Relaxed structures from a DFT study of gaseous Ru(EtCp)Me(CO)2; name: dicarbonyl(ethylcyclopentadienyl)(methyl)ruthenium

They can include metastable forms and fragments. An ion may have rearranged or come apart. Learned potentials proposed many of the starting structures.

The neutral form of Ru(EtCp)Me(CO)2 (10 C, 12 H, 2 O and 1 Ru atoms, singlet), relaxed in ωB97X-D3(BJ):
25
pbc="F F F"
Ru -0.241 0.8 -1.03
C -1.495 -0.228 0.538
C -0.365 -1.059 0.298
C 0.654 -1.509 1.31
C 0.534 -0.822 2.668
C -0.391 -1.432 -1.083
C -1.579 -0.875 -1.675
C -2.257 -0.128 -0.682
H -1.767 0.215 1.494
H 0.537 -2.599 1.436
H 1.662 -1.357 0.896
H -0.434 -1.041 3.145
H 0.624 0.271 2.571
H 1.327 -1.167 3.349
H 0.327 -2.086 -1.577
H -1.898 -1.004 -2.709
H -3.193 0.414 -0.809
C 1.722 1.121 -0.286
H 1.699 1.181 0.812
H 2.21 2.036 -0.656
H 2.357 0.268 -0.576
C -0.584 2.591 -0.635
O -0.807 3.685 -0.371
C 0.459 1.24 -2.698
O 0.895 1.486 -3.73

The cation of Ru(EtCp)Me(CO)2 (10 C, 12 H, 2 O and 1 Ru atoms, charge +1, doublet), relaxed in ωB97X-D3(BJ):
25
pbc="F F F"
Ru -0.406 0.837 -1.091
C -1.539 -0.329 0.468
C -0.3 -1.009 0.269
C 0.684 -1.395 1.333
C 0.497 -0.68 2.669
C -0.231 -1.362 -1.124
C -1.457 -0.976 -1.751
C -2.267 -0.335 -0.763
H -1.896 0.076 1.414
H 0.559 -2.483 1.474
H 1.708 -1.269 0.952
H -0.476 -0.922 3.123
H 0.562 0.415 2.564
H 1.276 -0.992 3.379
H 0.59 -1.9 -1.6
H -1.727 -1.147 -2.793
H -3.255 0.099 -0.921
C 1.599 1.044 -0.359
H 1.597 1.072 0.736
H 2.045 1.975 -0.735
H 2.197 0.197 -0.716
C -0.575 2.613 -0.282
O -0.659 3.613 0.236
C 0.468 1.317 -2.757
O 1.006 1.543 -3.725

The anion of Ru(EtCp)Me(CO)2 (10 C, 12 H, 2 O and 1 Ru atoms, charge -1, doublet), relaxed in ωB97X-D3(BJ):
25
pbc="F F F"
Ru -0.21 0.854 -0.961
C -1.623 -0.324 0.552
C -0.477 -1.121 0.323
C 0.542 -1.56 1.343
C 0.507 -0.749 2.637
C -0.477 -1.491 -1.067
C -1.628 -0.923 -1.677
C -2.313 -0.157 -0.696
H -1.906 0.137 1.499
H 0.386 -2.631 1.574
H 1.544 -1.485 0.892
H -0.452 -0.878 3.166
H 0.631 0.323 2.419
H 1.313 -1.06 3.323
H 0.275 -2.109 -1.558
H -1.883 -0.981 -2.735
H -3.234 0.406 -0.847
C 1.834 0.988 -0.434
H 1.975 1.071 0.661
H 2.364 1.838 -0.896
H 2.349 0.068 -0.77
C -0.376 2.584 -0.464
O -0.446 3.702 -0.135
C 0.389 1.335 -2.745
O 0.917 2.166 -3.404
